Relaxed structures from a DFT study of Al substituting for Ru at the Σ7 (321)[-111] symmetric tilt grain boundary in CsCl-type RuAl

They can include metastable forms and reference structures, such as a clean host or a free molecule. Learned potentials proposed many of the starting structures, and made any amorphous part.

A slab (90 Al and 90 Ru atoms, net moment 5.6 μB), relaxed in r2SCAN with the first 24 atoms held:
180
Lattice="8.6113 -6.4441 0 6.889 6.4441 0 0 0 36.19" pbc="T T F"
Al 6.046 -1.102 15.931
Al 11.212 -1.102 15.931
Al 7.768 5.342 15.931
Ru 3.434 -1.059 16.024
Ru 8.601 -1.059 16.024
Ru 13.768 -1.059 16.024
Ru 1.659 0.991 17.229
Ru 6.826 0.991 17.229
Ru 11.992 0.991 17.229
Al 7.652 -5.491 17.29
Al 4.207 0.953 17.29
Al 9.374 0.953 17.29
Ru 6.867 -3.093 17.421
Ru 12.033 -3.093 17.421
Ru 8.589 3.351 17.421
Al 4.282 -3.061 17.555
Al 9.449 -3.061 17.555
Al 6.005 3.383 17.555
Ru 3.332 -0.911 18.633
Ru 8.499 -0.911 18.633
Ru 13.665 -0.911 18.633
Al 5.945 -0.894 18.704
Al 11.111 -0.894 18.704
Al 7.667 5.55 18.704
Ru 6.254 3.052 5.808
Al 7.608 -5.65 6.463
Al 4.205 0.828 6.469
Ru 6.82 0.815 6.526
Al 9.361 0.771 6.493
Ru 1.598 0.75 6.588
Ru 11.948 0.781 6.566
Ru 6.986 4.988 7.129
Al 12.99 -1.5 7.241
Ru 5.251 -1.405 7.194
Ru 10.415 -1.441 7.218
Al 2.695 -1.508 7.277
Al 7.848 -1.525 7.258
Ru 8.771 -3.82 7.866
Ru 10.523 2.629 7.878
Al 11.292 -3.755 8.017
Al 6.181 -3.734 7.986
Ru 5.242 2.664 7.99
Al 7.917 2.686 7.979
Ru 13.824 0.349 8.812
Ru 3.501 0.384 8.836
Ru 8.656 0.373 8.839
Al 6.069 0.333 8.888
Al 11.233 0.319 8.901
Al 0.921 0.351 8.92
Ru 12.133 -1.964 9.621
Al 4.371 -1.937 9.596
Ru 6.96 -1.944 9.617
Al 9.532 -1.942 9.608
Al 6.092 4.517 9.625
Ru 8.675 4.486 9.61
Al 7.841 -4.23 10.335
Al 9.582 2.216 10.345
Ru 10.406 -4.221 10.399
Al 4.376 2.2 10.438
Ru 6.968 2.222 10.356
Ru 12.144 2.213 10.369
Al 2.626 -0.105 11.211
Ru 5.208 -0.11 11.212
Al 7.789 -0.103 11.213
Ru 10.374 -0.104 11.214
Al 12.959 -0.106 11.208
Ru 6.929 6.343 11.21
Ru 3.471 -2.398 12.005
Al 6.042 -2.4 12.04
Ru 8.635 -2.402 12.012
Al 7.764 4.043 12.043
Ru 5.194 4.053 12.028
Al 11.209 -2.397 12.053
Ru 6.96 -4.677 12.748
Al 9.546 -4.684 12.744
Al 6.108 1.761 12.728
Ru 8.683 1.763 12.748
Al 11.274 1.764 12.729
Ru 3.51 1.761 12.775
Ru 1.74 -0.559 13.601
Al 4.335 -0.574 13.585
Ru 6.907 -0.557 13.601
Al 9.501 -0.572 13.586
Ru 12.074 -0.555 13.6
Al 14.672 -0.564 13.589
Al 7.702 -2.861 14.441
Al 4.256 3.584 14.449
Al 9.426 3.583 14.435
Ru 5.108 -2.894 14.51
Ru 10.275 -2.894 14.518
Ru 6.832 3.547 14.513
Al 2.774 1.297 15.044
Al 7.947 1.298 15.03
Al 13.11 1.299 15.031
Ru 8.767 -5.148 15.144
Ru 5.328 1.294 15.14
Ru 10.493 1.295 15.14
Ru 8.639 -4.947 19.433
Ru 5.195 1.497 19.433
Ru 10.361 1.496 19.433
Al 2.628 1.494 19.51
Al 7.794 1.495 19.508
Al 12.96 1.493 19.509
Ru 5.065 -2.686 20.152
Al 7.637 -2.706 20.168
Ru 10.237 -2.689 20.15
Al 4.195 3.738 20.174
Al 9.361 3.739 20.174
Ru 6.791 3.757 20.151
Ru 1.687 -0.377 21.026
Al 4.281 -0.358 21.03
Ru 6.855 -0.378 21.027
Al 9.45 -0.358 21.026
Ru 12.023 -0.379 21.03
Al 14.617 -0.358 21.031
Ru 6.864 -4.509 21.831
Al 9.45 -4.522 21.84
Ru 3.421 1.936 21.837
Al 6.007 1.926 21.84
Ru 8.586 1.935 21.831
Al 11.171 1.927 21.837
Ru 3.396 -2.214 22.579
Al 5.969 -2.219 22.575
Ru 8.562 -2.217 22.569
Al 11.138 -2.22 22.583
Ru 5.12 4.23 22.58
Al 7.696 4.227 22.585
Ru 8.584 -6.361 23.434
Al 2.552 0.076 23.416
Ru 5.135 0.088 23.432
Al 7.721 0.084 23.41
Ru 10.303 0.087 23.427
Al 12.893 0.082 23.421
Al 7.724 -4.056 24.206
Ru 10.306 -4.068 24.216
Al 4.286 2.398 24.22
Ru 6.864 2.385 24.215
Al 9.45 2.399 24.207
Ru 12.029 2.382 24.21
Al 4.251 -1.771 24.971
Ru 6.838 -1.758 24.975
Al 9.419 -1.767 24.957
Ru 12.011 -1.757 24.989
Al 5.979 4.68 24.992
Ru 8.566 4.684 24.994
Ru 3.429 0.538 25.804
Ru 8.595 0.546 25.796
Ru 13.764 0.533 25.824
Al 6.023 0.564 25.837
Al 11.195 0.554 25.828
Al 0.854 0.543 25.854
Al 6.005 -3.608 26.585
Ru 8.588 -3.607 26.57
Al 11.175 -3.607 26.594
Al 7.72 2.837 26.603
Ru 10.306 2.837 26.585
Ru 5.142 2.854 26.606
Ru 5.138 -1.305 27.326
Al 7.712 -1.323 27.326
Ru 10.29 -1.305 27.311
Al 2.557 -1.312 27.358
Al 12.862 -1.3 27.378
Ru 6.831 5.147 27.418
Al 7.773 -5.415 28.173
Al 4.344 0.996 28.179
Al 9.493 0.994 28.18
Ru 1.752 1.025 28.299
Ru 6.943 0.977 28.284
Ru 12.06 1.01 28.269
Al 4.3 -3.137 28.936
Al 9.445 -3.135 28.913
Al 6.031 3.246 28.923
Ru 6.873 -3.14 28.957
Ru 12.022 -3.138 28.955
Ru 8.6 3.287 28.969
Al 11.071 -0.894 29.607
Al 7.839 5.539 29.62
Ru 3.433 -0.869 29.685
Al 5.944 -0.896 29.657
Ru 8.517 -0.892 29.662
